Relaxed structures: Fm-3m BaO(100) on Fm-3m CaF2(111)

5 cells of BaO(100) on 6 of CaF2(111), with [011] along [10-1]; the film is strained by +2.2% and −1.6% in the plane and +0.0% along its normal. The learned potential PET-MAD placed the film on the substrate, for up to three pairs of terminations. DFT then relaxed up to 6 Å on each side of the interface, with the rest of the substrate held and the rest of the film rigid, and the same atoms of each slab alone.

The interface (35 Ba, 36 Ca, 72 F and 35 O atoms), relaxed in r2SCAN+rVV10:
178
Lattice="3.8374 0 0 0 19.9395 0 0 0 50.4" pbc="T T F"
F 0.004 0.002 6.882
F 1.923 3.325 6.882
F 0.004 6.649 6.882
F 1.923 9.972 6.882
F 0.004 13.295 6.882
F 1.923 16.618 6.882
Ca 1.921 1.106 7.691
Ca 0.002 4.429 7.691
Ca 1.921 7.752 7.691
Ca 0.002 11.076 7.691
Ca 1.921 14.399 7.691
Ca 0.002 17.722 7.691
F 0.004 2.216 8.482
F 1.923 5.539 8.482
F 0.004 8.862 8.482
F 1.923 12.185 8.482
F 0.004 15.509 8.482
F 1.923 18.832 8.482
F 1.919 1.107 10.024
F 0 4.431 10.024
F 1.919 7.754 10.024
F 0 11.077 10.024
F 1.919 14.4 10.024
F 0 17.724 10.024
Ca 3.834 2.215 10.808
Ca 1.915 5.538 10.808
Ca 3.834 8.861 10.808
Ca 1.915 12.185 10.808
Ca 3.834 15.508 10.808
Ca 1.915 18.831 10.808
F 0 -0.002 11.597
F 1.919 3.322 11.597
F 0 6.645 11.597
F 1.919 9.968 11.597
F 0 13.291 11.597
F 1.919 16.615 11.597
F 0 2.216 13.168
F 1.919 5.539 13.168
F 0 8.862 13.168
F 1.919 12.185 13.168
F 0 15.508 13.168
F 1.919 18.832 13.168
Ca 0 0 13.951
Ca 1.919 3.323 13.951
Ca 0 6.646 13.951
Ca 1.919 9.97 13.951
Ca 0 13.293 13.951
Ca 1.919 16.616 13.951
F 1.919 1.108 14.734
F 0 4.431 14.734
F 1.919 7.754 14.734
F 0 11.077 14.734
F 1.919 14.401 14.734
F 0 17.724 14.734
F 0 0 16.301
F 1.919 3.323 16.301
F 0 6.646 16.301
F 1.919 9.97 16.301
F 0 13.293 16.301
F 1.919 16.616 16.301
Ca 1.919 1.108 17.084
Ca 0 4.431 17.084
Ca 1.919 7.754 17.084
Ca 0 11.077 17.084
Ca 1.919 14.401 17.084
Ca 0 17.724 17.084
F 0 2.216 17.867
F 1.919 5.539 17.867
F 0 8.862 17.867
F 1.919 12.185 17.867
F 0 15.508 17.867
F 1.919 18.832 17.867
F 1.938 1.092 19.433
F 0.004 4.424 19.403
F 1.919 7.76 19.403
F 3.834 11.097 19.435
F 1.921 14.405 19.48
F 0.02 17.72 19.467
Ca 1.92 5.524 20.139
Ca 0.016 2.186 20.18
Ca 0 8.871 20.155
Ca 1.914 12.219 20.204
Ca 1.947 18.785 20.29
Ca 0.017 15.562 20.365
F 1.931 3.33 20.945
F 0 6.644 20.908
F 0.042 0.017 21.015
F 1.918 9.946 20.962
F 3.832 13.295 21.063
F 1.943 16.616 21.081
F 1.921 5.559 22.435
F 0.007 2.29 22.507
F 3.83 8.818 22.48
F 1.909 12.076 22.548
F 1.998 18.967 22.637
F 0.018 15.457 22.845
Ca 1.964 3.404 23.242
Ca 3.803 6.629 23.178
Ca 0.026 0.093 23.319
Ca 1.94 9.877 23.254
Ca 3.793 13.199 23.341
Ca 2.179 16.561 24.017
F 0.079 4.507 24.077
F 1.846 7.646 24.067
F 1.847 1.351 24.203
F 0.038 10.904 24.156
F 1.877 14.129 24.281
F 0.221 17.956 24.271
O 2.444 16.406 26.307
Ba 0.719 2.491 26.796
Ba 0.9 6.487 26.834
Ba 0.778 14.376 26.808
Ba 0.784 18.496 26.846
Ba 0.736 10.452 26.871
O 2.757 0.397 27.03
O 2.588 4.399 27.012
O 2.751 8.459 27.036
O 2.691 12.451 27.029
O 0.777 2.437 29.515
O 0.815 6.466 29.495
O 0.789 14.531 29.509
O 0.775 18.321 29.548
Ba 2.686 0.511 29.581
Ba 2.726 4.467 29.561
Ba 2.726 8.453 29.591
O 0.778 10.494 29.554
Ba 2.696 12.438 29.592
Ba 2.696 16.438 29.579
O 2.716 0.481 32.343
Ba 0.797 2.475 32.343
O 2.716 4.469 32.343
Ba 0.797 6.463 32.343
O 2.716 8.457 32.343
Ba 0.797 10.451 32.343
O 2.716 12.445 32.343
Ba 0.797 14.439 32.343
O 2.716 16.433 32.343
Ba 0.797 18.427 32.343
Ba 2.716 0.481 35.1
O 0.797 2.475 35.1
Ba 2.716 4.469 35.1
O 0.797 6.463 35.1
Ba 2.716 8.457 35.1
O 0.797 10.451 35.1
Ba 2.716 12.445 35.1
O 0.797 14.439 35.1
Ba 2.716 16.433 35.1
O 0.797 18.427 35.1
O 2.716 0.481 37.858
Ba 0.797 2.475 37.858
O 2.716 4.469 37.858
Ba 0.797 6.463 37.858
O 2.716 8.457 37.858
Ba 0.797 10.451 37.858
O 2.716 12.445 37.858
Ba 0.797 14.439 37.858
O 2.716 16.433 37.858
Ba 0.797 18.427 37.858
Ba 2.72 0.484 40.632
Ba 2.72 4.472 40.632
Ba 2.72 8.46 40.632
Ba 2.72 12.448 40.632
Ba 2.72 16.436 40.632
O 0.789 2.477 40.692
O 0.789 6.465 40.692
O 0.789 10.453 40.692
O 0.789 14.44 40.692
O 0.789 18.428 40.692
O 2.71 0.471 43.217
O 2.71 4.459 43.217
O 2.71 8.447 43.217
O 2.71 12.435 43.217
O 2.71 16.423 43.217
Ba 0.797 2.473 43.352
Ba 0.797 6.461 43.352
Ba 0.797 10.449 43.352
Ba 0.797 14.437 43.352
Ba 0.797 18.425 43.352

The strained slab of Fm-3m BaO(100) alone (35 Ba and 35 O atoms), relaxed in r2SCAN+rVV10:
70
Lattice="3.8374 0 0 0 19.9395 0 0 0 30.24" pbc="T T F"
Ba 0.917 2.479 6.88
Ba 0.914 6.467 6.879
Ba 0.921 10.455 6.879
Ba 0.923 14.443 6.88
Ba 0.916 18.43 6.879
O 2.825 0.478 7.015
O 2.825 4.466 7.015
O 2.822 8.454 7.015
O 2.821 12.442 7.015
O 2.822 16.43 7.015
O 0.916 2.478 9.518
O 0.916 6.465 9.518
O 0.918 10.453 9.518
O 0.918 14.441 9.518
O 0.916 18.429 9.518
Ba 2.836 0.484 9.597
Ba 2.837 4.472 9.597
Ba 2.836 8.46 9.597
Ba 2.84 12.447 9.597
Ba 2.838 16.435 9.597
O 2.838 0.484 12.367
Ba 0.919 2.478 12.367
O 2.838 4.472 12.367
Ba 0.919 6.466 12.367
O 2.838 8.46 12.367
Ba 0.919 10.454 12.367
O 2.838 12.448 12.367
Ba 0.919 14.442 12.367
O 2.838 16.436 12.367
Ba 0.919 18.43 12.367
Ba 2.838 0.484 15.125
O 0.919 2.478 15.125
Ba 2.838 4.472 15.125
O 0.919 6.466 15.125
Ba 2.838 8.46 15.125
O 0.919 10.454 15.125
Ba 2.838 12.448 15.125
O 0.919 14.442 15.125
Ba 2.838 16.436 15.125
O 0.919 18.43 15.125
O 2.838 0.484 17.882
Ba 0.919 2.478 17.882
O 2.838 4.472 17.882
Ba 0.919 6.466 17.882
O 2.838 8.46 17.882
Ba 0.919 10.454 17.882
O 2.838 12.448 17.882
Ba 0.919 14.442 17.882
O 2.838 16.436 17.882
Ba 0.919 18.43 17.882
Ba 2.842 0.487 20.656
O 0.911 2.48 20.716
Ba 2.842 4.475 20.656
O 0.911 6.468 20.716
Ba 2.842 8.463 20.656
O 0.911 10.456 20.716
Ba 2.842 12.451 20.656
O 0.911 14.444 20.716
Ba 2.842 16.439 20.656
O 0.911 18.431 20.716
O 2.832 0.475 23.241
O 2.832 4.463 23.241
O 2.832 8.45 23.241
O 2.832 12.438 23.241
O 2.832 16.426 23.241
Ba 0.919 2.476 23.376
Ba 0.919 6.464 23.376
Ba 0.919 10.452 23.376
Ba 0.919 14.44 23.376
Ba 0.919 18.428 23.376
